Relaxed surfaces of TePd12 (R-3)

Miller indices refer to the conventional cell with roughly a = 10.0 Å, c = 6.8 Å. A slab's termination, or an adsorbate's site, needn't be the most stable one. Unless it was free, the lattice is the bulk crystal's, which may come from another functional.

A (4-3-11) slab (60 Pd and 5 Te atoms), relaxed in PBEsol:
65
Lattice="7.317 0 0 2.5847 11.7723 0 0 0 23.3221" pbc="T T F"
Pd 1.557 4.562 7.138
Pd 3.638 6.356 7.138
Pd 8.324 7.271 7.143
Pd 3.102 9.083 7.135
Pd 4.669 0.893 7.168
Pd 2.091 1.802 7.152
Te 6.773 2.728 7.202
Pd 4.147 3.63 7.151
Pd 6.246 5.475 7.165
Pd 5.718 8.175 7.182
Pd 7.798 9.972 7.162
Pd 5.189 10.874 7.194
Pd 9.893 11.767 7.153
Te 2.584 7.565 9.331
Pd 1.543 0.314 9.42
Pd 6.253 1.216 9.409
Pd 3.637 2.128 9.412
Pd 1.03 3.043 9.388
Pd 5.717 3.945 9.411
Pd 3.116 4.835 9.398
Pd 7.812 5.751 9.422
Pd 5.207 6.652 9.423
Pd 7.274 8.471 9.426
Pd 4.66 9.372 9.43
Pd 9.36 10.288 9.413
Pd 6.757 11.162 9.423
Pd 2.577 3.356 11.641
Pd 4.677 5.144 11.647
Te 3.122 0.618 11.661
Pd 0.491 1.535 11.658
Pd 5.213 2.435 11.655
Pd 7.291 4.239 11.653
Pd 2.068 6.059 11.654
Pd 6.76 6.951 11.668
Pd 4.151 7.865 11.675
Pd 8.854 8.771 11.669
Pd 6.251 9.654 11.682
Pd 3.615 10.574 11.667
Pd 8.336 11.475 11.664
Pd 7.307 0.021 13.913
Pd 4.7 0.923 13.902
Pd 2.071 1.847 13.899
Pd 6.785 2.721 13.909
Pd 4.168 3.637 13.892
Pd 1.554 4.538 13.896
Pd 3.62 6.357 13.9
Pd 8.333 7.258 13.9
Pd 5.711 8.174 13.925
Pd 3.111 9.064 13.911
Pd 7.798 9.966 13.934
Pd 5.191 10.882 13.91
Te 6.244 5.444 13.991
Pd 3.639 2.135 16.128
Pd 3.11 4.834 16.141
Te 9.372 10.281 16.12
Pd 1.574 0.344 16.154
Pd 6.252 1.242 16.17
Pd 1.03 3.038 16.16
Pd 5.725 3.927 16.187
Pd 7.821 5.738 16.179
Pd 5.19 6.653 16.185
Pd 2.581 7.535 16.157
Pd 7.271 8.447 16.184
Pd 4.681 9.379 16.171
Pd 6.737 11.207 16.17

A (0001) slab (60 Pd and 5 Te atoms), relaxed in PBEsol:
65
Lattice="9.961 0 0 4.9805 8.6265 0 0 0 23.3501" pbc="T T F"
Pd 9.581 1.559 7.133
Pd 13.781 7.518 7.133
Pd 6.52 8.176 7.133
Pd 4.211 0.202 7.166
Pd 6.913 0.874 7.161
Pd 2.281 2.202 7.161
Te 4.98 2.875 7.215
Pd 7.681 3.546 7.166
Pd 10.342 4.207 7.2
Pd 3.049 4.879 7.166
Pd 5.747 5.55 7.161
Pd 8.433 6.194 7.2
Pd 11.108 6.853 7.2
Te 0 0 9.318
Pd 2.693 0.653 9.43
Pd 5.373 1.32 9.423
Pd 8.049 2.006 9.43
Pd 10.732 2.648 9.429
Pd 3.437 3.313 9.423
Pd 6.131 3.993 9.423
Pd 8.806 4.639 9.428
Pd 11.501 5.307 9.428
Pd 4.199 5.968 9.43
Pd 6.888 6.635 9.429
Pd 9.576 7.307 9.428
Pd 12.263 7.971 9.429
Pd 8.434 0.446 11.679
Pd 1.15 1.099 11.679
Pd 3.831 1.776 11.671
Pd 6.507 2.43 11.671
Pd 9.194 3.082 11.679
Pd 11.889 3.753 11.671
Pd 4.603 4.421 11.671
Pd 7.266 5.081 11.671
Te 9.961 5.751 11.675
Pd 12.656 6.421 11.679
Pd 5.358 7.081 11.679
Pd 8.033 7.749 11.679
Pd 10.728 8.42 11.671
Pd 4.209 0.228 13.922
Pd 6.892 0.869 13.92
Pd 9.568 1.556 13.927
Pd 2.287 2.223 13.92
Pd 7.659 3.531 13.922
Pd 10.346 4.195 13.922
Pd 3.073 4.867 13.922
Pd 5.762 5.534 13.92
Pd 8.421 6.195 13.922
Pd 11.116 6.863 13.922
Pd 13.791 7.509 13.927
Pd 6.524 8.189 13.927
Te 4.98 2.875 14.032
Te 0 0 16.135
Pd 2.7 0.673 16.19
Pd 5.36 1.317 16.217
Pd 8.028 2.001 16.19
Pd 10.73 2.674 16.184
Pd 3.441 3.326 16.217
Pd 6.141 3.984 16.217
Pd 8.814 4.649 16.15
Pd 11.489 5.308 16.15
Pd 4.214 5.952 16.19
Pd 6.912 6.623 16.184
Pd 9.58 7.295 16.15
Pd 12.241 7.956 16.184

A (11-20) slab (72 Pd and 6 Te atoms), relaxed in PBEsol:
78
Lattice="6.1798 0 0 -1.2123 12.6299 0 0 0 29.2215" pbc="T T F"
Te 0.047 0.112 7.356
Pd 5.602 2.743 7.626
Pd 1.934 9.047 7.691
Pd 1.211 11.689 7.946
Pd 4.997 5.394 8.023
Pd 1.856 1.774 8.316
Pd 4.338 8.038 8.35
Pd 3.743 10.738 8.614
Pd 1.233 4.422 8.69
Pd 4.275 0.785 9.017
Pd 0.64 7.097 8.991
Pd 3.658 3.469 9.344
Pd -0.01 9.736 9.388
Pd 3.047 6.115 9.753
Pd -0.61 12.417 9.894
Pd 2.49 8.765 10.243
Pd -0.041 2.467 10.255
Pd 5.554 5.143 10.596
Pd 1.884 11.437 10.58
Pd 2.485 1.487 10.968
Pd 4.959 7.776 10.964
Pd 1.861 4.154 11.334
Pd 4.35 10.45 11.356
Pd 1.248 6.794 11.724
Pd 4.931 0.475 11.752
Te 4.311 3.168 12.133
Te 0.638 9.484 12.133
Pd 3.707 5.86 12.491
Pd 0.031 12.169 12.521
Pd 0.628 2.192 12.895
Pd 3.116 8.507 12.894
Pd 0.007 4.873 13.263
Pd 2.501 11.184 13.284
Pd 3.086 1.206 13.667
Pd -0.608 7.525 13.653
Pd 2.47 3.897 14.021
Pd 4.965 10.204 14.05
Pd 5.564 0.241 14.42
Pd 1.862 6.561 14.407
Pd 4.947 2.917 14.802
Pd 1.257 9.226 14.814
Pd 4.335 5.584 15.171
Pd 0.65 11.89 15.201
Pd 1.246 1.952 15.555
Pd 3.727 8.263 15.569
Pd 0.618 4.604 15.937
Pd 3.113 10.915 15.958
Pd 3.704 0.966 16.327
Pd 0.003 7.281 16.327
Pd 3.088 3.618 16.7
Pd -0.588 9.927 16.73
Te 2.481 6.304 17.089
Te -1.192 12.62 17.088
Pd 5.581 2.682 17.469
Pd 1.871 8.993 17.497
Pd 4.949 5.337 17.865
Pd 1.259 11.634 17.888
Pd 1.847 1.67 18.254
Pd 4.34 8.012 18.258
Pd 1.235 4.35 18.641
Pd 3.745 10.644 18.625
Pd 4.373 0.69 18.967
Pd 0.629 7.022 18.979
Pd 3.73 3.37 19.327
Pd 0.072 9.672 19.468
Pd 3.13 6.051 19.833
Pd -0.538 12.318 19.877
Pd 0.056 2.373 20.205
Pd 2.48 8.69 20.23
Pd 1.887 11.365 20.531
Pd 5.557 5.049 20.608
Pd 2.475 1.384 20.905
Pd 4.962 7.749 20.872
Pd 4.302 10.394 21.199
Pd 1.909 4.098 21.275
Pd 1.185 6.74 21.531
Pd 4.91 0.415 21.596
Te 4.285 3.045 21.865

A (10-11) slab (24 Pd and 2 Te atoms), relaxed in PBEsol with the first 10 atoms held:
26
Lattice="6.1798 0 0 -1.848 5.897 0 0 0 24.5373" pbc="T T F"
Pd 0.62 3.44 10.412
Pd 4.341 4.609 10.831
Pd 1.868 5.779 11.239
Pd 1.238 1.038 11.647
Pd 4.956 2.21 12.064
Te 2.484 3.381 12.473
Pd 0.011 4.553 12.883
Pd 3.73 5.725 13.3
Pd 3.1 0.983 13.708
Pd 0.626 2.154 14.116
Te 6.141 0.03 7.354
Pd 3.745 1.184 7.626
Pd 1.249 2.298 7.993
Pd 4.958 3.52 8.311
Pd 2.457 4.614 8.742
Pd 0.049 5.796 9.171
Pd 5.565 1.135 9.655
Pd 3.099 2.273 10.009
Pd 4.361 3.318 14.505
Pd 1.879 4.493 14.871
Pd -0.625 5.721 15.361
Pd 4.98 1.002 15.796
Pd 2.48 2.126 16.172
Pd 0.025 3.322 16.493
Pd 3.711 4.44 16.839
Pd 1.287 5.584 17.192
